Relaxed structures from a DFT study of the fcc Ir(111) / about 5 Å of melt-quenched TaN / fcc Ir(111) junction

They can include metastable forms and reference structures, such as a clean host or a free molecule. Learned potentials proposed many of the starting structures, and made any amorphous part.

The stack (120 Ir, 16 N and 16 Ta atoms), relaxed in r2SCAN under constraints:
152
Lattice="9.4182 0 0 -4.7091 8.1564 0 0 0 39" pbc="T T F"
Ir 3.139 0 6.5
Ir 7.849 0 6.5
Ir 0.785 1.359 6.5
Ir 5.494 1.359 6.5
Ir -1.57 2.719 6.5
Ir 3.139 2.719 6.5
Ir 0.785 4.078 6.5
Ir 5.494 4.078 6.5
Ir -1.57 5.438 6.5
Ir 3.139 5.438 6.5
Ir -3.924 6.797 6.5
Ir 0.785 6.797 6.5
Ir 1.57 0 8.72
Ir 6.279 0 8.72
Ir -0.785 1.359 8.72
Ir 3.924 1.359 8.72
Ir 1.57 2.719 8.72
Ir 6.279 2.719 8.72
Ir -0.785 4.078 8.72
Ir 3.924 4.078 8.72
Ir -3.139 5.438 8.72
Ir 1.57 5.438 8.72
Ir -0.785 6.797 8.72
Ir 3.924 6.797 8.72
Ir 4.703 -0.001 10.913
Ir 2.356 1.351 10.909
Ir 7.066 1.366 10.909
Ir 0.01 2.719 10.918
Ir 4.712 2.725 10.913
Ir -2.351 4.088 10.925
Ir 2.353 4.074 10.92
Ir 0.003 5.442 10.923
Ir 4.714 5.439 10.913
Ir -2.355 6.799 10.929
Ir 2.348 6.8 10.914
Ir -4.705 8.15 10.914
Ir 0.783 1.352 13.117
Ir 5.5 1.365 13.109
Ir -1.557 2.731 13.121
Ir 3.134 2.708 13.1
Ir 5.518 4.09 13.146
Ir 3.138 5.439 13.103
Ir 3.13 8.153 13.105
Ir 0.776 4.102 13.152
Ir -1.576 5.44 13.22
Ir 0.778 6.793 13.167
Ir 5.491 6.787 13.166
Ir -1.564 8.126 13.159
Ir 6.255 0.013 15.32
Ir 8.628 1.322 15.317
Ir 3.891 1.398 15.35
Ir 1.579 2.705 15.294
Ir 3.934 4.045 15.28
Ir 1.535 0.062 15.434
Ir 6.299 2.676 15.4
Ir 3.895 6.852 15.381
Ir -0.782 4.04 15.497
Ir 1.63 5.454 15.49
Ir 6.231 5.483 15.466
Ir -0.753 6.752 15.461
N 5.557 5.576 17.361
N -0.498 6.416 17.516
Ta 4.929 2.806 17.582
Ta 1.02 4.033 17.646
Ta 3.609 5.346 17.649
Ta 2.458 1.27 17.662
Ta -1.458 2.567 17.679
Ta 4.599 8.053 17.732
Ta 1.237 7.363 17.842
N 0.471 1.967 18.146
N 2.959 3.351 18.089
N 7.373 0.726 18.324
N 4.465 1.01 18.269
Ta -2.085 5.641 18.361
N -2.842 7.627 18.489
N 6.483 3.582 18.586
N 1.872 5.505 18.947
N -0.471 4.113 19.038
N 4.496 4.861 19.721
N 9.259 0.173 20.004
N 2.339 1.717 19.961
N 0.826 7.633 19.986
Ta 2.842 3.755 20.225
Ta 0.251 2.304 20.258
Ta 0.288 5.664 20.326
Ta 4.271 1.105 20.362
N -1.733 6.079 20.357
Ta 7.189 0.575 20.467
Ta -2.801 7.861 20.543
Ta 5.844 3.382 20.557
N 7.684 2.528 20.692
Ta 4.26 6.45 20.828
Ir 0.957 4.082 22.326
Ir -1.421 5.502 22.63
Ir -1.412 2.726 22.749
Ir 3.369 2.768 22.687
Ir 3.303 0.076 22.804
Ir 0.943 1.41 22.795
Ir 5.644 1.376 22.753
Ir 3.21 5.392 22.814
Ir 0.944 6.799 22.809
Ir 5.637 4.209 22.909
Ir -3.713 6.846 22.867
Ir 3.275 8.155 22.883
Ir -0.624 4.135 24.897
Ir 6.431 0.062 25.049
Ir -0.623 1.419 24.999
Ir 1.747 2.781 24.973
Ir 6.44 2.788 25.031
Ir 4.065 4.124 25.042
Ir 1.698 5.5 25.046
Ir -0.618 6.833 24.994
Ir 1.73 0.067 25.063
Ir 4.087 1.409 25.051
Ir -2.964 5.509 25.072
Ir 4.084 6.83 25.089
Ir 4.871 0.041 27.245
Ir 0.163 0.063 27.25
Ir 7.235 1.424 27.244
Ir 0.165 2.785 27.221
Ir 2.501 4.132 27.239
Ir 0.158 5.479 27.25
Ir 2.526 1.423 27.253
Ir 4.874 2.77 27.253
Ir -2.179 4.127 27.252
Ir 4.879 5.483 27.257
Ir 2.511 6.849 27.257
Ir -2.172 6.855 27.258
Ir 3.305 0.053 29.445
Ir 8.015 0.053 29.445
Ir 0.951 1.412 29.445
Ir 5.66 1.412 29.445
Ir -1.404 2.772 29.445
Ir 3.305 2.772 29.445
Ir 0.951 4.131 29.445
Ir 5.66 4.131 29.445
Ir -1.404 5.491 29.445
Ir 3.305 5.491 29.445
Ir -3.758 6.85 29.445
Ir 0.951 6.85 29.445
Ir 1.736 0.053 31.665
Ir 6.445 0.053 31.665
Ir -0.619 1.412 31.665
Ir 4.09 1.412 31.665
Ir 1.736 2.772 31.665
Ir 6.445 2.772 31.665
Ir -0.619 4.131 31.665
Ir 4.09 4.131 31.665
Ir -2.973 5.491 31.665
Ir 1.736 5.491 31.665
Ir -0.619 6.85 31.665
Ir 4.09 6.85 31.665

The stack (120 Ir, 16 N and 16 Ta atoms), relaxed in r2SCAN under constraints:
152
Lattice="9.4182 0 0 -4.7091 8.1564 0 0 0 39" pbc="T T F"
Ir 3.139 0 6.5
Ir 7.849 0 6.5
Ir 0.785 1.359 6.5
Ir 5.494 1.359 6.5
Ir -1.57 2.719 6.5
Ir 3.139 2.719 6.5
Ir 0.785 4.078 6.5
Ir 5.494 4.078 6.5
Ir -1.57 5.438 6.5
Ir 3.139 5.438 6.5
Ir -3.924 6.797 6.5
Ir 0.785 6.797 6.5
Ir 1.57 0 8.72
Ir 6.279 0 8.72
Ir -0.785 1.359 8.72
Ir 3.924 1.359 8.72
Ir 1.57 2.719 8.72
Ir 6.279 2.719 8.72
Ir -0.785 4.078 8.72
Ir 3.924 4.078 8.72
Ir -3.139 5.438 8.72
Ir 1.57 5.438 8.72
Ir -0.785 6.797 8.72
Ir 3.924 6.797 8.72
Ir -0.003 0.007 10.927
Ir 2.348 1.356 10.915
Ir 7.076 1.355 10.919
Ir 0.009 2.725 10.91
Ir 4.715 2.718 10.905
Ir -2.348 4.078 10.91
Ir 2.36 4.075 10.909
Ir 0.001 5.438 10.917
Ir 4.704 5.444 10.913
Ir -2.354 6.799 10.911
Ir 2.359 6.798 10.931
Ir 0.007 8.148 10.915
Ir 3.156 0.006 13.122
Ir 5.511 1.342 13.103
Ir -1.561 2.716 13.101
Ir 3.15 2.706 13.118
Ir 0.813 4.09 13.12
Ir 5.484 4.108 13.104
Ir -1.58 5.447 13.132
Ir 5.486 6.806 13.125
Ir 0.754 1.348 13.18
Ir 3.143 5.448 13.157
Ir 0.789 6.794 13.158
Ir 3.141 8.137 13.208
Ir 6.263 2.781 15.231
Ir -0.78 4.041 15.298
Ir 3.905 4.076 15.3
Ir -0.769 6.777 15.345
Ir -3.094 8.143 15.315
Ir 1.539 2.684 15.353
Ir 1.554 5.414 15.441
Ir 3.957 1.368 15.455
Ir 8.528 1.394 15.539
Ir -3.141 5.473 15.53
Ir 1.557 8.107 15.503
Ir 3.958 6.775 15.658
N 7.763 2.011 17.492
Ta -2.367 4.194 17.533
Ta 2.606 1.347 17.585
Ta 5.55 1.762 17.609
Ta 0.236 2.908 17.614
Ta 3.448 4.739 17.793
Ta 0.291 6.582 17.836
Ta -3.365 7.007 17.804
Ta 3.238 8.013 17.913
N 0.682 0.781 18.086
N 5.249 3.646 18.261
N -0.598 4.695 18.292
N 2.319 3.156 18.358
N -1.544 7.714 18.372
N 2.165 6.097 18.501
N 6.002 0.173 18.646
N -2.965 5.632 19.517
N 4.42 1.773 19.757
N 8.226 0.042 19.982
N 3.71 4.87 20.025
N -0.014 6.434 19.989
N 7.332 2.703 20.09
N 0.691 3.616 20.283
Ta 5.502 3.767 20.386
Ta 2.728 2.873 20.5
Ta -1.099 4.743 20.494
Ta -1.245 8.001 20.487
N 1.755 0.996 20.583
Ta 6.334 0.954 20.559
Ta 1.74 5.56 20.58
Ta 4.774 6.638 20.553
Ta -0.207 1.731 20.728
Ir 2.452 1.279 22.632
Ir -2.194 6.726 22.608
Ir 4.85 2.697 22.726
Ir 2.478 6.762 22.701
Ir 4.851 0.003 22.797
Ir -2.259 4.069 22.82
Ir 2.489 4.044 22.898
Ir 0.128 5.367 22.922
Ir 4.889 5.372 22.87
Ir -4.589 8.09 22.898
Ir 7.256 1.294 22.967
Ir 0.105 2.688 23.032
Ir 4.039 1.312 25.032
Ir 1.726 2.684 25.124
Ir 6.399 2.674 25.1
Ir 4.059 4.032 25.101
Ir -2.999 5.405 25.094
Ir 1.708 5.422 25.118
Ir 4.054 6.748 25.106
Ir -0.649 6.771 25.076
Ir -3 8.102 25.079
Ir 1.71 8.113 25.119
Ir -0.628 1.327 25.169
Ir -0.67 4.066 25.157
Ir 0.935 1.314 27.331
Ir 5.619 1.32 27.321
Ir -1.445 2.684 27.333
Ir 3.282 2.667 27.321
Ir 0.925 4.044 27.325
Ir 5.626 4.036 27.325
Ir -1.443 5.409 27.333
Ir 3.279 5.394 27.321
Ir -3.782 6.751 27.316
Ir 0.914 6.766 27.323
Ir -1.435 8.119 27.314
Ir 3.282 8.116 27.328
Ir 2.488 1.32 29.52
Ir 7.197 1.32 29.52
Ir 0.134 2.68 29.52
Ir 4.843 2.68 29.52
Ir -2.221 4.039 29.52
Ir 2.488 4.039 29.52
Ir 0.134 5.398 29.52
Ir 4.843 5.398 29.52
Ir -2.221 6.758 29.52
Ir 2.488 6.758 29.52
Ir -4.575 8.117 29.52
Ir 0.134 8.117 29.52
Ir -0.651 1.32 31.74
Ir 4.058 1.32 31.74
Ir 1.703 2.68 31.74
Ir 6.413 2.68 31.74
Ir -0.651 4.039 31.74
Ir 4.058 4.039 31.74
Ir -3.006 5.398 31.74
Ir 1.703 5.398 31.74
Ir -0.651 6.758 31.74
Ir 4.058 6.758 31.74
Ir -3.006 8.117 31.74
Ir 1.703 8.117 31.74

The stack (120 Ir, 16 N and 16 Ta atoms), relaxed in r2SCAN under constraints:
152
Lattice="9.4182 0 0 -4.7091 8.1564 0 0 0 39" pbc="T T F"
Ir 3.139 0 6.5
Ir 7.849 0 6.5
Ir 0.785 1.359 6.5
Ir 5.494 1.359 6.5
Ir -1.57 2.719 6.5
Ir 3.139 2.719 6.5
Ir 0.785 4.078 6.5
Ir 5.494 4.078 6.5
Ir -1.57 5.438 6.5
Ir 3.139 5.438 6.5
Ir -3.924 6.797 6.5
Ir 0.785 6.797 6.5
Ir 1.57 0 8.72
Ir 6.279 0 8.72
Ir -0.785 1.359 8.72
Ir 3.924 1.359 8.72
Ir 1.57 2.719 8.72
Ir 6.279 2.719 8.72
Ir -0.785 4.078 8.72
Ir 3.924 4.078 8.72
Ir -3.139 5.438 8.72
Ir 1.57 5.438 8.72
Ir -0.785 6.797 8.72
Ir 3.924 6.797 8.72
Ir 7.064 1.35 10.921
Ir 2.362 1.361 10.915
Ir -0.001 2.719 10.916
Ir 4.706 2.718 10.92
Ir -2.352 4.077 10.914
Ir 2.358 4.083 10.919
Ir 0.012 5.442 10.906
Ir 4.705 5.441 10.915
Ir -2.349 6.799 10.91
Ir 2.359 6.793 10.918
Ir 0.007 8.153 10.927
Ir 4.705 8.153 10.906
Ir 3.151 0.018 13.144
Ir 7.852 0 13.139
Ir 0.81 1.346 13.103
Ir 5.484 1.377 13.143
Ir 7.839 2.716 13.128
Ir 0.788 4.074 13.127
Ir 5.498 4.074 13.126
Ir -1.557 5.434 13.11
Ir -3.913 6.805 13.122
Ir 0.781 6.802 13.141
Ir 3.144 2.71 13.16
Ir 3.159 5.422 13.167
Ir -0.74 1.345 15.32
Ir 1.547 2.705 15.313
Ir -3.132 5.45 15.283
Ir 1.557 8.152 15.35
Ir 6.27 2.69 15.423
Ir -0.78 4.093 15.443
Ir 1.539 5.495 15.382
Ir -0.813 6.776 15.355
Ir 3.899 6.848 15.433
Ir 3.935 4.083 15.46
Ir -3.15 8.135 15.495
Ir 3.906 1.349 15.669
Ta -1.406 2.597 17.558
Ta 2.634 3.087 17.632
Ta 5.651 4.947 17.612
Ta -0.133 5.341 17.685
Ta 2.447 6.818 17.653
Ta 0.185 0.224 17.778
Ta 5.526 1.206 17.77
Ta -1.683 7.845 17.792
N 7.52 0.689 18.196
N 1.844 4.837 18.211
N 0.372 7.25 18.221
N 6.285 3.191 18.444
N 4.503 6.323 18.461
N 1.778 1.518 18.597
N -2.116 5.762 18.561
N -0.387 3.661 18.928
N 3.844 3.162 19.168
N 2.376 6.906 19.835
N 0 0.336 19.906
N 5.416 1.086 19.931
N -1.567 7.743 19.899
Ta 2.663 5.021 20.065
Ta -3.432 7.041 20.126
Ta 3.271 1.515 20.33
Ta 0.368 2.282 20.266
Ta 5.728 3.03 20.389
Ta -1.133 4.829 20.469
Ta 0.384 7.156 20.501
Ta 7.481 0.568 20.565
N 0.894 4.89 20.806
N 4.432 4.494 20.957
N 5.089 5.623 21.297
Ir 1.747 2.187 22.497
Ir 6.529 4.955 22.577
Ir 4.072 3.49 22.7
Ir 1.667 4.936 22.712
Ir 4.077 0.809 22.832
Ir 8.795 0.912 22.82
Ir 6.471 2.17 22.785
Ir -0.63 3.513 22.765
Ir -0.636 6.328 22.823
Ir -2.983 7.679 22.819
Ir 1.733 7.685 22.832
Ir 4.09 6.368 22.875
Ir 0.966 0.869 25.039
Ir 5.657 0.864 25.04
Ir 3.302 2.23 24.994
Ir 0.952 3.57 24.982
Ir 5.647 3.584 25.011
Ir -1.43 4.918 25.007
Ir 3.286 4.933 24.996
Ir 0.942 6.281 25.041
Ir 5.662 6.304 25.04
Ir -1.415 7.657 25.046
Ir 8.017 2.224 25.051
Ir 3.305 7.666 25.057
Ir 0.168 2.228 27.246
Ir 4.868 2.221 27.236
Ir 2.515 3.578 27.22
Ir 7.221 3.575 27.233
Ir 0.162 4.934 27.248
Ir 4.872 4.936 27.245
Ir -2.2 6.293 27.237
Ir 2.513 6.293 27.239
Ir 0.159 7.656 27.249
Ir 2.512 0.858 27.266
Ir 7.218 0.87 27.271
Ir 4.868 7.662 27.251
Ir 4.082 0.859 29.442
Ir 8.791 0.859 29.442
Ir 1.727 2.219 29.442
Ir 6.436 2.219 29.442
Ir -0.627 3.578 29.442
Ir 4.082 3.578 29.442
Ir 1.727 4.938 29.442
Ir 6.436 4.938 29.442
Ir -0.627 6.297 29.442
Ir 4.082 6.297 29.442
Ir -2.982 7.656 29.442
Ir 1.727 7.656 29.442
Ir 0.942 0.859 31.661
Ir 5.652 0.859 31.661
Ir 3.297 2.219 31.661
Ir 8.006 2.219 31.661
Ir 0.942 3.578 31.661
Ir 5.652 3.578 31.661
Ir -1.412 4.938 31.661
Ir 3.297 4.938 31.661
Ir 0.942 6.297 31.661
Ir 5.652 6.297 31.661
Ir -1.412 7.656 31.661
Ir 3.297 7.656 31.661

One of the parted halves (60 Ir, 8 N and 8 Ta atoms), relaxed in r2SCAN with the first 24 atoms held:
76
Lattice="9.4182 0 0 -4.7091 8.1564 0 0 0 39" pbc="T T F"
Ir 3.139 0 6.5
Ir 7.849 0 6.5
Ir 0.785 1.359 6.5
Ir 5.494 1.359 6.5
Ir -1.57 2.719 6.5
Ir 3.139 2.719 6.5
Ir 0.785 4.078 6.5
Ir 5.494 4.078 6.5
Ir -1.57 5.438 6.5
Ir 3.139 5.438 6.5
Ir -3.924 6.797 6.5
Ir 0.785 6.797 6.5
Ir 1.57 0 8.72
Ir 6.279 0 8.72
Ir -0.785 1.359 8.72
Ir 3.924 1.359 8.72
Ir 1.57 2.719 8.72
Ir 6.279 2.719 8.72
Ir -0.785 4.078 8.72
Ir 3.924 4.078 8.72
Ir -3.139 5.438 8.72
Ir 1.57 5.438 8.72
Ir -0.785 6.797 8.72
Ir 3.924 6.797 8.72
Ir 0.014 0.002 10.916
Ir 4.706 -0.001 10.912
Ir 2.362 1.361 10.91
Ir 7.061 1.359 10.908
Ir 0.012 2.719 10.906
Ir 4.71 2.721 10.908
Ir -2.349 4.079 10.918
Ir 2.362 4.065 10.923
Ir -0.001 5.434 10.921
Ir 4.705 5.428 10.917
Ir -2.354 6.809 10.928
Ir 2.36 6.799 10.917
Ir 7.869 0.001 13.117
Ir 0.803 1.362 13.126
Ir 5.478 1.352 13.116
Ir -1.566 2.727 13.104
Ir 0.789 4.082 13.127
Ir 5.506 4.077 13.141
Ir 3.132 5.428 13.133
Ir -1.578 5.455 13.146
Ir 0.783 6.802 13.122
Ir 5.485 6.78 13.139
Ir 3.15 2.716 13.167
Ir -1.563 8.151 13.171
Ir 6.289 0.018 15.317
Ir -0.798 1.408 15.335
Ir 6.271 2.676 15.316
Ir -0.779 4.088 15.32
Ir 1.54 0.007 15.373
Ir 1.54 2.676 15.431
Ir 3.918 4.051 15.434
Ir 1.599 5.461 15.379
Ir 3.952 6.758 15.369
Ir 3.891 1.368 15.488
Ir -3.136 5.444 15.532
Ir -0.763 6.782 15.459
Ta 7.59 1.158 17.643
Ta 2.197 1.047 17.728
Ta 0.232 3.222 17.686
Ta 5.505 3.195 17.696
Ta 2.761 4.905 17.725
Ta -1.635 5.497 17.682
Ta 4.953 6.989 17.729
Ta 0.85 7.358 17.654
N 0.24 1.064 18.193
N 5.526 1.195 18.238
N -1.92 3.346 18.166
N 0.36 5.319 18.202
N 2.806 7.172 18.164
N 2.255 3.067 18.333
N 4.686 5.022 18.364
N -2.412 7.214 18.385

One of the parted halves (60 Ir, 8 N and 8 Ta atoms), relaxed in r2SCAN with the first 24 atoms held:
76
Lattice="9.4182 0 0 -4.7091 8.1564 0 0 0 39" pbc="T T F"
Ir 2.488 1.32 29.52
Ir 7.197 1.32 29.52
Ir 0.134 2.68 29.52
Ir 4.843 2.68 29.52
Ir -2.221 4.039 29.52
Ir 2.488 4.039 29.52
Ir 0.134 5.398 29.52
Ir 4.843 5.398 29.52
Ir -2.221 6.758 29.52
Ir 2.488 6.758 29.52
Ir -4.575 8.117 29.52
Ir 0.134 8.117 29.52
Ir -0.651 1.32 31.74
Ir 4.058 1.32 31.74
Ir 1.703 2.68 31.74
Ir 6.413 2.68 31.74
Ir -0.651 4.039 31.74
Ir 4.058 4.039 31.74
Ir -3.006 5.398 31.74
Ir 1.703 5.398 31.74
Ir -0.651 6.758 31.74
Ir 4.058 6.758 31.74
Ir -3.006 8.117 31.74
Ir 1.703 8.117 31.74
N 8.435 0.146 19.844
N -0.023 6.433 19.847
N 4.707 1.777 19.948
N 7.444 2.858 20.044
N 3.648 4.848 20.023
N -3.015 5.629 20.038
N 0.938 3.614 20.072
N 2.022 0.968 20.439
Ta 6.729 1.038 20.46
Ta 2.884 2.897 20.537
Ta -0.862 8.15 20.52
Ta 0.14 1.723 20.626
Ta 5.56 3.762 20.565
Ta -1.23 4.773 20.551
Ta 1.614 5.492 20.603
Ta 4.655 6.546 20.554
Ir 2.454 1.284 22.626
Ir 2.499 6.758 22.707
Ir -2.177 6.748 22.8
Ir 0.174 8.143 22.82
Ir 7.247 1.305 22.859
Ir 4.825 2.737 22.854
Ir 2.486 4.039 22.901
Ir -2.247 4.07 22.878
Ir 0.14 5.355 22.857
Ir 4.878 5.391 22.904
Ir -4.574 8.093 22.862
Ir 0.101 2.681 22.976
Ir -0.643 1.322 25.14
Ir 4.044 1.306 25.054
Ir 1.711 2.676 25.105
Ir 6.401 2.665 25.11
Ir -0.662 4.048 25.146
Ir 4.054 4.036 25.118
Ir -2.993 5.409 25.121
Ir 1.706 5.419 25.113
Ir -0.642 6.765 25.064
Ir 4.051 6.754 25.109
Ir -3.005 8.107 25.07
Ir 1.72 8.113 25.104
Ir 0.935 1.312 27.328
Ir 5.617 1.316 27.321
Ir -1.442 2.679 27.331
Ir 3.276 2.667 27.321
Ir 0.926 4.037 27.322
Ir 5.63 4.041 27.325
Ir -1.438 5.409 27.337
Ir 3.276 5.394 27.322
Ir -3.786 6.759 27.321
Ir 0.906 6.766 27.319
Ir -1.438 8.117 27.321
Ir 3.284 8.117 27.334

One of the parted halves (60 Ir, 10 N and 8 Ta atoms), relaxed in r2SCAN with the first 24 atoms held:
78
Lattice="9.4182 0 0 -4.7091 8.1564 0 0 0 39" pbc="T T F"
Ir 3.139 0 6.5
Ir 7.849 0 6.5
Ir 0.785 1.359 6.5
Ir 5.494 1.359 6.5
Ir -1.57 2.719 6.5
Ir 3.139 2.719 6.5
Ir 0.785 4.078 6.5
Ir 5.494 4.078 6.5
Ir -1.57 5.438 6.5
Ir 3.139 5.438 6.5
Ir -3.924 6.797 6.5
Ir 0.785 6.797 6.5
Ir 1.57 0 8.72
Ir 6.279 0 8.72
Ir -0.785 1.359 8.72
Ir 3.924 1.359 8.72
Ir 1.57 2.719 8.72
Ir 6.279 2.719 8.72
Ir -0.785 4.078 8.72
Ir 3.924 4.078 8.72
Ir -3.139 5.438 8.72
Ir 1.57 5.438 8.72
Ir -0.785 6.797 8.72
Ir 3.924 6.797 8.72
Ir 2.354 1.35 10.901
Ir 7.066 1.366 10.911
Ir 0.006 2.726 10.92
Ir 4.715 2.726 10.892
Ir -2.345 4.078 10.917
Ir 2.351 4.076 10.917
Ir 0.001 5.437 10.938
Ir 4.706 5.438 10.922
Ir -2.354 6.793 10.923
Ir 2.358 6.797 10.917
Ir -4.707 8.153 10.9
Ir 0.005 8.152 10.921
Ir 7.857 0.003 13.107
Ir 0.791 1.354 13.111
Ir 5.496 1.376 13.108
Ir -1.56 2.73 13.147
Ir 3.142 2.723 13.089
Ir 5.518 4.093 13.12
Ir 3.143 5.441 13.144
Ir -1.579 8.145 13.141
Ir 0.785 4.09 13.2
Ir -1.575 5.432 13.189
Ir -3.924 6.796 13.152
Ir 0.785 6.799 13.17
Ir 6.289 0.037 15.303
Ir 8.628 1.331 15.347
Ir 3.912 1.415 15.305
Ir 1.593 2.698 15.321
Ir 3.981 4.033 15.297
Ir 1.522 0.036 15.432
Ir 6.269 2.68 15.409
Ir -0.802 4.063 15.445
Ir -0.788 6.784 15.35
Ir 3.938 6.837 15.394
Ir 1.574 5.453 15.458
Ir 6.258 5.442 15.569
N -0.818 6.685 17.422
Ta 3.073 0.219 17.641
N -0.794 4.142 17.573
Ta 3.489 5.193 17.556
Ta 4.814 2.633 17.74
Ta 1.092 3.45 17.675
N 1.572 5.584 17.72
Ta 1.257 7.552 17.685
Ta 7.804 2.26 17.755
Ta 4.788 7.948 17.883
Ta -2.542 5.471 17.959
N 3.097 3.396 18.343
N 7.573 0.267 18.408
N 0.317 1.815 18.38
N 4.779 0.858 18.49
N 6.354 3.469 18.574
N 4.872 5.962 18.559
N -2.868 7.57 18.797

One of the parted halves (60 Ir, 6 N and 8 Ta atoms), relaxed in r2SCAN with the first 24 atoms held:
74
Lattice="9.4182 0 0 -4.7091 8.1564 0 0 0 39" pbc="T T F"
Ir 3.305 0.053 29.445
Ir 8.015 0.053 29.445
Ir 0.951 1.412 29.445
Ir 5.66 1.412 29.445
Ir -1.404 2.772 29.445
Ir 3.305 2.772 29.445
Ir 0.951 4.131 29.445
Ir 5.66 4.131 29.445
Ir -1.404 5.491 29.445
Ir 3.305 5.491 29.445
Ir -3.758 6.85 29.445
Ir 0.951 6.85 29.445
Ir 1.736 0.053 31.665
Ir 6.445 0.053 31.665
Ir -0.619 1.412 31.665
Ir 4.09 1.412 31.665
Ir 1.736 2.772 31.665
Ir 6.445 2.772 31.665
Ir -0.619 4.131 31.665
Ir 4.09 4.131 31.665
Ir -2.973 5.491 31.665
Ir 1.736 5.491 31.665
Ir -0.619 6.85 31.665
Ir 4.09 6.85 31.665
N 4.568 4.687 19.728
N 1.199 7.886 19.682
N 9.257 0.262 19.906
N 2.406 1.783 19.898
N -1.288 7.046 19.89
N 7.79 2.792 20.276
Ta 0.352 2.296 20.431
Ta 0.4 6.242 20.398
Ta 7.336 0.756 20.504
Ta 4.335 0.967 20.485
Ta 2.922 3.656 20.461
Ta -2.867 8.001 20.545
Ta 5.888 3.415 20.578
Ta 4.27 6.408 20.65
Ir 0.941 4.127 22.398
Ir -1.389 2.8 22.601
Ir 5.669 1.414 22.7
Ir 3.245 5.453 22.745
Ir 7.986 0.005 22.845
Ir 3.291 0.082 22.818
Ir 0.937 1.423 22.786
Ir 3.353 2.779 22.76
Ir -1.384 5.48 22.821
Ir -3.729 6.835 22.751
Ir 0.906 6.844 22.77
Ir 5.671 4.178 22.909
Ir 6.44 0.059 25.035
Ir -0.629 1.415 24.992
Ir 1.743 2.781 25.001
Ir 6.438 2.78 25.042
Ir -0.62 4.113 24.954
Ir 4.063 4.136 25.035
Ir 1.709 5.499 25.031
Ir -0.63 6.845 25.03
Ir 1.725 0.052 25.051
Ir 4.097 1.401 25.059
Ir -2.962 5.508 25.07
Ir 4.09 6.831 25.06
Ir 0.156 0.066 27.239
Ir 2.517 1.422 27.244
Ir 7.232 1.423 27.249
Ir 0.162 2.783 27.22
Ir 4.877 2.772 27.246
Ir 0.16 5.478 27.248
Ir 2.515 6.849 27.247
Ir 4.875 0.042 27.252
Ir -2.179 4.129 27.259
Ir 2.508 4.134 27.25
Ir 4.879 5.483 27.26
Ir -2.18 6.855 27.269

One of the parted halves (48 Ir atoms), relaxed in r2SCAN with the first 24 atoms held:
48
Lattice="9.4182 0 0 -4.7091 8.1564 0 0 0 39" pbc="T T F"
Ir 3.139 0 6.5
Ir 7.849 0 6.5
Ir 0.785 1.359 6.5
Ir 5.494 1.359 6.5
Ir -1.57 2.719 6.5
Ir 3.139 2.719 6.5
Ir 0.785 4.078 6.5
Ir 5.494 4.078 6.5
Ir -1.57 5.438 6.5
Ir 3.139 5.438 6.5
Ir -3.924 6.797 6.5
Ir 0.785 6.797 6.5
Ir 1.57 0 8.72
Ir 6.279 0 8.72
Ir -0.785 1.359 8.72
Ir 3.924 1.359 8.72
Ir 1.57 2.719 8.72
Ir 6.279 2.719 8.72
Ir -0.785 4.078 8.72
Ir 3.924 4.078 8.72
Ir -3.139 5.438 8.72
Ir 1.57 5.438 8.72
Ir -0.785 6.797 8.72
Ir 3.924 6.797 8.72
Ir 0.002 0 10.903
Ir 4.711 0 10.904
Ir 2.357 1.359 10.903
Ir 7.066 1.359 10.903
Ir 0.002 2.719 10.903
Ir 4.712 2.718 10.903
Ir -2.352 4.078 10.903
Ir 2.357 4.078 10.904
Ir 0.002 5.438 10.903
Ir 4.712 5.437 10.903
Ir -2.352 6.797 10.904
Ir 2.357 6.797 10.903
Ir 3.138 0 13.084
Ir 0.783 1.359 13.083
Ir 5.493 1.359 13.083
Ir -1.57 2.719 13.083
Ir 3.138 2.718 13.083
Ir 0.784 4.078 13.084
Ir 5.493 4.077 13.083
Ir -1.571 5.437 13.083
Ir 3.138 5.437 13.084
Ir 0.784 6.797 13.084
Ir 5.493 6.797 13.084
Ir 3.138 8.155 13.083
